Relaxed point defects in Hg4Ir4O13 (F-43m)

Each is one defect in a periodic cell, named by the atoms that it adds and removes. Nearby atoms may have rearranged, and its site needn't be the most stable one. Unless it was free, the lattice is the bulk crystal's, which may come from another functional.

One O vacancy (Hg16Ir16O51, net moment 0.1 μB), relaxed in r2SCAN:
83
Lattice="-10.1796 0 0 5.0898 -5.0898 -10.1521 0 -20.3592 -20.3041" pbc="T T T"
Ir 1.271 -24.2 -29.196
Hg -3.389 -23.748 -28.738
O 0.512 -22.916 -27.906
O 4.546 -22.91 -27.912
Hg -3.788 -21.643 -26.651
Ir 1.264 -21.639 -26.629
O 2.547 -22.92 -25.863
O 0.004 -22.368 -25.352
O -5.099 -20.366 -25.373
O -2.009 -20.355 -25.352
O 1.993 -20.379 -25.353
Hg -6.376 -21.678 -24.091
Ir -1.264 -21.623 -24.086
Ir 1.247 -19.112 -24.086
O -0.009 -20.368 -23.308
O -2.557 -20.903 -22.832
O 2.539 -19.833 -22.831
O 0.527 -17.821 -22.831
O 4.56 -17.826 -22.837
O -5.098 -20.367 -22.296
Hg -1.714 -18.663 -21.996
Ir -6.377 -19.11 -21.547
Ir 1.249 -16.557 -21.547
O 2.543 -17.817 -20.809
O -5.097 -18.371 -20.297
O -0.01 -17.324 -20.298
O -5.098 -15.278 -20.296
O -2.005 -15.277 -20.296
O 1.988 -15.276 -20.297
O -2.559 -17.817 -19.78
Hg -6.38 -16.559 -18.991
Ir -1.265 -16.556 -19.045
Hg -3.816 -13.996 -18.99
O -0.008 -15.277 -18.298
O -2.549 -15.798 -17.754
O 2.533 -14.757 -17.754
O 0.529 -12.737 -17.758
O 4.561 -12.728 -17.754
O -5.097 -15.277 -17.222
Ir -6.37 -14.006 -16.476
Hg -1.32 -13.999 -16.501
Hg -3.82 -11.499 -16.501
O 2.529 -12.722 -15.711
O -5.11 -13.276 -15.201
O -0.018 -12.189 -15.238
O -5.096 -10.189 -15.221
O -2.009 -10.198 -15.238
O -2.562 -12.741 -14.73
Ir -1.28 -11.46 -13.964
Ir 1.263 -8.916 -13.963
Hg -8.911 -13.967 -13.939
Hg -6.409 -11.466 -13.939
Hg -3.787 -8.911 -13.939
O -0.009 -10.188 -13.216
O -2.557 -10.71 -12.685
O 2.541 -9.668 -12.685
O 0.511 -7.639 -12.685
O 4.546 -7.646 -12.68
O -5.098 -10.188 -12.144
Hg -3.393 -6.804 -11.844
Hg -8.906 -11.47 -11.45
Ir -6.355 -8.909 -11.396
Hg -1.291 -8.906 -11.45
Ir 1.271 -6.355 -11.396
O 2.529 -7.651 -10.66
O -5.098 -8.14 -10.144
O -0.008 -7.095 -10.144
O -2.054 -5.1 -10.146
O 2.04 -5.098 -10.144
O -2.548 -7.649 -9.628
Ir -3.841 -8.909 -8.892
Ir -1.287 -6.355 -8.892
Hg -6.805 -6.805 -8.443
O -0.008 -5.098 -8.146
O -2.551 -5.633 -7.608
O 2.532 -4.561 -7.606
O -5.1 -5.1 -7.13
Ir -3.843 -6.353 -6.353
Ir -6.353 -3.843 -6.353
Hg -1.284 -3.788 -6.347
O -3.097 -5.086 -5.086
O -5.086 -3.097 -5.086
O -2.544 -2.544 -4.576
